Relaxed surfaces of Zr4Zn2O (P4/mmm)

Miller indices refer to the conventional cell with roughly a = 3.2 Å, c = 11.5 Å. A slab's termination, or an adsorbate's site, needn't be the most stable one. Unless it was free, the lattice is the bulk crystal's, which may come from another functional.

A (001) slab (1 O, 2 Zn and 4 Zr atoms), relaxed in r2SCAN with the first 2 atoms held:
7
Lattice="3.254 0 0 0 3.254 0 0 0 24.225" pbc="T T F"
Zr 1.627 1.627 10.995
Zn 0 0 12.698
Zr 1.627 1.627 7.587
Zn 0 0 9.23
Zr 1.627 1.627 14.518
Zr 0 0 16.608
O 1.627 1.627 16.913

A (110) slab (5 O, 10 Zn and 20 Zr atoms), relaxed in r2SCAN:
35
Lattice="4.6019 0 0 0 11.4609 0 0 0 24.2038" pbc="T T F"
Zn 0 3.885 7.347
Zn 0 7.576 7.347
O 2.301 0 7.351
Zr 2.301 5.73 7.422
Zr 0 0 7.682
Zr 2.301 2.22 7.69
Zr 2.301 9.241 7.69
Zr 0 5.73 9.629
Zr 2.301 0 9.802
Zn 2.301 4.074 9.817
Zn 2.301 7.387 9.817
O 0 0 9.886
Zr 0 2.262 9.865
Zr 0 9.199 9.865
Zr 0 0 12.102
O 2.301 0 12.102
Zr 2.301 2.264 12.102
Zn 0 4.146 12.102
Zr 2.301 5.73 12.102
Zn 0 7.315 12.102
Zr 2.301 9.197 12.102
O 0 0 14.318
Zr 0 2.262 14.339
Zr 0 9.199 14.339
Zr 2.301 0 14.402
Zn 2.301 4.074 14.386
Zn 2.301 7.387 14.386
Zr 0 5.73 14.575
Zr 0 0 16.522
Zr 2.301 2.22 16.514
Zr 2.301 9.241 16.514
Zr 2.301 5.73 16.781
O 2.301 0 16.853
Zn 0 3.885 16.857
Zn 0 7.576 16.857

A (103) slab (10 O, 20 Zn and 40 Zr atoms), relaxed in r2SCAN:
70
Lattice="3.254 0 0 0 30.1098 0 0 0 27.386" pbc="T T F"
O 1.627 29.012 7.861
Zr 1.627 20.361 8.466
Zn 0 22.641 8.525
Zn 0 18.017 8.62
Zr 1.627 25.1 8.6
Zr 1.627 5.329 8.67
Zn 0 7.626 8.701
Zr 0 27.91 8.652
Zn 0 2.966 8.786
Zr 1.627 10.102 8.795
Zr 1.627 0.632 8.945
Zr 0 12.901 8.952
Zr 1.627 15.664 9.061
O 1.627 26.956 9.929
O 1.627 11.845 10.166
Zn 0 20.694 10.785
Zr 1.627 23.168 10.913
Zn 0 5.676 10.995
Zr 1.627 18.306 11.022
Zr 1.627 8.123 11.1
Zr 1.627 3.302 11.179
Zr 0 25.895 11.185
Zn 0 0.925 11.329
Zr 0 10.843 11.406
Zn 0 15.967 11.386
Zr 1.627 28.617 11.473
Zr 1.627 13.588 11.597
O 1.627 24.863 12.436
O 1.627 9.811 12.629
Zr 1.627 21.018 13.246
Zn 0 18.587 13.367
Zn 0 3.548 13.516
Zr 1.627 5.964 13.464
Zr 0 23.782 13.595
Zr 1.627 1.197 13.693
Zr 1.627 16.252 13.693
Zr 0 8.723 13.791
Zr 1.627 26.541 13.922
Zn 0 28.956 13.87
Zn 0 13.917 14.019
Zr 1.627 11.486 14.14
O 1.627 22.693 14.757
O 1.627 7.642 14.95
Zr 1.627 18.917 15.789
Zr 1.627 3.887 15.913
Zn 0 16.538 16
Zr 0 21.661 15.98
Zn 0 1.47 16.057
Zr 0 6.61 16.201
Zr 1.627 29.203 16.207
Zr 1.627 24.381 16.286
Zr 1.627 14.198 16.364
Zn 0 26.829 16.391
Zr 1.627 9.337 16.473
Zn 0 11.811 16.601
O 1.627 20.66 17.22
O 1.627 5.549 17.456
Zr 1.627 16.841 18.325
Zr 1.627 1.763 18.441
Zr 0 19.604 18.434
Zr 1.627 22.403 18.591
Zn 0 29.539 18.6
Zr 0 4.595 18.734
Zn 0 24.878 18.685
Zr 1.627 27.175 18.716
Zr 1.627 7.404 18.786
Zn 0 14.487 18.766
Zn 0 9.863 18.861
Zr 1.627 12.144 18.92
O 1.627 3.492 19.525

A (111) slab (5 O, 10 Zn and 20 Zr atoms), relaxed in r2SCAN with the first 13 atoms held:
35
Lattice="4.6019 0 0 2.3009 11.6896 0 0 0 25.927" pbc="T T F"
Zr 2.301 10.784 11.219
O 4.602 10.784 11.219
Zr 2.301 1.286 11.659
Zn 4.602 3.043 12.012
Zr 2.301 4.713 12.347
Zn 4.602 6.382 12.682
Zr 2.301 8.139 13.035
O 2.301 10.331 13.475
Zr 4.602 10.331 13.475
Zr 4.602 0.833 13.915
Zn 2.301 2.59 14.268
Zr 4.602 4.26 14.603
Zn 2.301 5.929 14.938
Zn 4.602 4.044 7.689
Zr 2.301 5.819 7.995
Zn 4.602 7.568 7.987
Zr 2.301 9.069 8.653
O 2.301 11.284 8.777
Zr 4.602 11.227 9.083
Zr 4.602 1.704 9.475
Zn 2.301 3.387 9.504
Zr 4.602 5.191 10.085
Zn 2.301 6.85 10.527
Zr 4.602 8.58 10.775
Zr 4.602 7.668 15.255
O 4.602 9.885 15.634
Zr 2.301 9.869 15.717
Zr 2.301 0.415 16.187
Zn 4.602 2.239 16.641
Zr 2.301 3.775 16.883
Zn 4.602 5.501 17.315
Zr 2.301 7.251 17.377
Zr 4.602 9.428 17.793
O 2.301 9.361 18.107
Zr 2.301 11.592 18.177
